Relaxed surfaces of Nb3ScP6O24 (R3)

Miller indices refer to the conventional cell with roughly a = 8.7 Å, c = 22.1 Å. A slab's termination, or an adsorbate's site, needn't be the most stable one. Unless it was free, the lattice is the bulk crystal's, which may come from another functional.

A (01-12) slab (6 Nb, 48 O, 12 P and 2 Sc atoms), relaxed in r2SCAN+rVV10 with the first 26 atoms held:
68
Lattice="8.6858 0 0 0 8.9133 0 0 0 27.253" pbc="T T F"
O 3.116 1.163 11.529
O 2.717 7.224 11.554
Nb 0 4.001 11.916
Sc 4.343 8.473 11.926
O 6.022 0.722 12.177
O 5.498 6.766 12.228
P 7.506 0.787 12.3
P 5.575 5.28 12.305
O 7.969 2.246 12.412
O 7.046 4.853 12.519
O 4.787 4.692 13.509
O 8.007 0.084 13.584
O 0.837 4.071 13.669
O 3.89 8.44 13.933
O 1.579 8.12 14.873
O 0.913 1.918 14.959
P 1.211 3.429 15.026
P 3.091 7.837 15.037
O 2.753 3.576 15.149
O 3.239 6.305 15.135
Nb 0 0.2 15.395
Nb 4.343 4.679 15.41
O 5.488 3.143 15.785
O 5.884 5.879 15.76
O 7.786 7.459 15.845
O 7.08 1.243 15.951
O 5.124 8.118 7.329
O 8.259 3.729 7.642
O 5.914 3.383 8.64
P 7.492 3.169 8.744
P 5.507 7.677 8.664
O 5.312 6.062 8.808
O 7.649 1.581 8.869
O 7.126 7.822 8.873
Nb 4.472 4.449 9.315
Nb 8.61 8.896 9.334
O 1.54 1.152 9.529
O 1.17 7.38 9.519
O 3.414 2.798 9.569
O 2.809 5.495 9.695
O 4.886 8.265 9.902
O 7.794 3.711 10.164
P 2.433 1.993 10.478
P 1.929 6.464 10.533
O 5.049 4.476 11.077
O 8.264 0.046 11.155
O 1.551 3.05 11.164
O 0.826 5.645 11.248
O 0.456 4.178 16.067
O 3.499 8.545 16.338
P 6.779 6.682 16.747
P 6.253 2.231 16.814
O 0.753 0.413 17.146
O 3.876 4.877 17.251
O 5.904 7.731 17.461
O 5.203 1.41 17.607
O 7.097 3.036 17.741
O 7.501 5.823 17.732
Sc 0.111 4.234 18.036
Nb 4.219 8.647 18.05
O 1.115 2.531 18.417
O 1.744 5.344 18.45
P 1.122 1.018 18.581
P 3.256 5.37 18.642
O 3.623 6.958 18.602
O 2.707 0.646 18.67
O 0.356 0.385 19.647
O 3.881 4.718 19.783

A (0001) slab (6 Nb, 48 O, 12 P and 2 Sc atoms), relaxed in r2SCAN+rVV10 with the first 26 atoms held:
68
Lattice="8.6858 0 0 -4.3429 7.5221 0 0 0 28.4759" pbc="T T F"
O 3.89 0.83 12.265
O 6.022 2.954 12.265
O 3.116 3.738 12.265
P -1.18 2.889 12.388
P 2.431 5.056 12.388
P -1.251 7.1 12.388
O -0.679 1.431 12.529
O 3.443 6.219 12.529
O -2.764 7.394 12.529
Nb 0 0 13.644
O -0.717 3.617 13.657
O 1.569 5.093 13.657
O -0.852 6.334 13.657
O 7.08 0.127 14.819
O 0.913 1.327 14.819
Nb 0 5.015 14.828
O 5.036 6.068 14.819
O 0.837 3.605 15.873
O -1.64 4.995 15.873
O 0.803 6.444 15.873
P 1.211 2.122 16.105
P -3.111 5.413 16.105
P 1.9 7.51 16.105
O 5.488 1.333 16.296
O 2.753 2.103 16.296
O 4.787 4.086 16.296
O 6.894 0.442 7.831
O 1.279 1.33 7.831
O 4.856 5.749 7.831
Nb 0 0 8.593
O 0.944 3.653 8.898
O -1.651 4.878 8.898
O 0.707 6.513 8.898
P 6.069 0.133 9.151
P 1.423 2.2 9.151
P 5.536 5.19 9.151
O 5.44 1.325 9.765
O 2.77 2.149 9.765
O 4.819 4.049 9.765
O 0.328 1.442 9.949
O -3.258 6.517 9.949
O 2.93 7.085 9.949
Nb 0 5.015 9.981
Sc 4.343 2.507 11.113
O -0.501 3.546 11.17
O 1.523 5.316 11.17
O -1.022 6.183 11.17
O 0.525 1.526 17.277
O -3.284 6.305 17.277
O 2.759 7.213 17.277
Nb 4.343 2.507 17.388
O -0.434 3.588 18.433
O 1.453 5.352 18.433
O -1.018 6.104 18.433
Sc 0 0 18.575
O 3.98 0.994 18.613
O 5.834 2.95 18.613
O 3.214 3.578 18.613
P -1.481 2.831 19.296
P 2.631 4.824 19.296
P -1.15 7.389 19.296
O 1.788 0.267 19.616
O 7.56 1.415 19.616
O 3.68 5.84 19.616
Nb 0 5.015 19.774
O -1.384 3.801 20.545
O 1.743 4.423 20.545
O -0.359 6.82 20.545
